Relaxed point defects in CoSi2 (Fm-3m)

Each is one defect in a periodic cell, named by the atoms that it adds and removes. Nearby atoms may have rearranged, and its site needn't be the most stable one. Unless it was free, the lattice is the bulk crystal's, which may come from another functional.

Sb in place of one Co atom (Co19SbSi40), relaxed in r2SCAN:
60
Lattice="-2.6575 5.3149 7.9724 7.9724 5.3149 2.6575 2.6575 5.3149 -7.9724" pbc="T T T"
Si 4.175 6.827 -6.452
Si 1.337 4.002 -3.954
Si 1.337 6.633 -3.954
Si 6.601 9.303 -3.991
Si 3.984 6.646 -3.938
Si 9.116 9.122 -3.8
Co 2.656 5.317 -2.651
Co 5.319 7.975 -2.656
Co 7.958 10.632 -2.651
Si 1.523 9.123 -1.512
Si 6.654 6.646 -1.373
Si 1.333 4.018 -1.315
Si 3.991 3.993 -1.333
Si 1.333 6.617 -1.315
Si 3.991 6.642 -1.334
Si 4.037 9.303 -1.321
Si 6.641 9.308 -1.328
Si 6.641 11.957 -1.328
Sb 0.004 0.002 0.001
Co 2.67 2.667 0.004
Co 0.004 5.317 0.002
Co 5.314 5.317 -0.016
Co 2.671 7.967 0.004
Co 7.979 7.983 -0.008
Co 5.324 10.632 0.007
Co 7.98 13.282 -0.007
Si 6.463 6.827 1.141
Si 1.321 4.018 1.33
Si 3.96 4.002 1.334
Si 1.321 6.617 1.33
Si 3.96 6.633 1.334
Si 4.021 9.317 1.326
Si 6.66 9.333 1.33
Si 4.021 11.947 1.326
Si 6.66 11.931 1.33
Si 1.518 9.123 1.52
Co 0.001 2.667 2.668
Co 2.657 5.317 2.653
Co 0.001 7.968 2.668
Co 5.31 7.983 2.656
Co 2.667 10.632 2.678
Co 5.31 13.282 2.656
Si 1.339 3.993 3.988
Si 1.339 6.642 3.988
Si 3.944 6.646 3.981
Si 1.327 9.303 4.034
Si 3.99 9.308 3.994
Si 6.648 9.333 3.976
Si 6.647 11.931 3.976
Si 3.99 11.957 3.994
Si 6.459 6.827 4.173
Co 0.023 5.317 5.311
Co 2.661 7.975 5.316
Co 5.325 10.632 5.312
Si -1.135 6.827 6.46
Si 3.997 9.303 6.599
Si 6.644 9.317 6.615
Si 6.644 11.948 6.615
Si 1.379 6.646 6.651
Si 3.805 9.122 9.114

Sb in place of one Si atom (Co20SbSi39), relaxed in r2SCAN:
60
Lattice="-2.6575 5.3149 7.9724 7.9724 5.3149 2.6575 2.6575 5.3149 -7.9724" pbc="T T T"
Sb 3.991 6.646 -6.642
Si 1.331 3.988 -3.986
Si 6.646 9.304 -3.983
Si 9.296 9.291 -3.979
Si 3.992 6.649 -3.896
Co 2.653 5.317 -2.662
Co 5.325 7.982 -2.653
Co 7.974 10.625 -2.65
Si 4.013 4.009 -1.353
Si 1.327 4.001 -1.336
Si 1.331 6.645 -1.332
Si 3.991 6.646 -1.321
Si 6.648 6.653 -1.327
Si 1.334 9.288 -1.339
Si 3.992 9.302 -1.326
Si 6.648 9.303 -1.327
Si 6.648 11.954 -1.327
Si 9.292 11.961 -1.321
Co 2.715 2.716 -0.05
Co 5.321 5.325 -0.008
Co 2.665 7.967 -0.007
Co 7.971 7.982 -0.001
Co 5.321 10.625 -0.004
Co 7.967 13.282 0
Si 4.003 4.004 1.331
Si 1.333 4.08 1.33
Si 1.333 6.646 1.33
Si 3.995 6.646 1.328
Si 6.641 6.646 1.317
Si 1.333 9.212 1.33
Si 4 9.291 1.325
Si 6.649 9.304 1.329
Si 4.079 11.958 1.329
Si 6.654 11.961 1.33
Co -0.049 2.716 2.71
Co 2.67 5.325 2.663
Co 0 7.967 2.667
Co 5.325 7.975 2.65
Co 2.713 10.576 2.712
Co 7.968 10.64 2.655
Co 5.313 13.29 2.668
Si 1.338 4.001 3.997
Si -1.325 6.646 3.982
Si 1.335 6.646 3.992
Si 3.984 6.646 3.988
Si 6.559 6.643 3.989
Si 1.332 9.288 4
Si 4.016 9.284 4.01
Si 6.636 9.319 3.987
Si 3.997 11.961 4.001
Si 6.643 11.961 3.99
Co 0.013 5.317 5.322
Co 2.671 7.967 5.318
Co 5.318 10.64 5.326
Si -1.326 6.65 6.556
Si 1.346 6.646 6.639
Si 3.991 9.304 6.645
Si 6.625 9.324 6.671
Si 3.965 9.284 9.28
Co 5.268 10.576 10.579
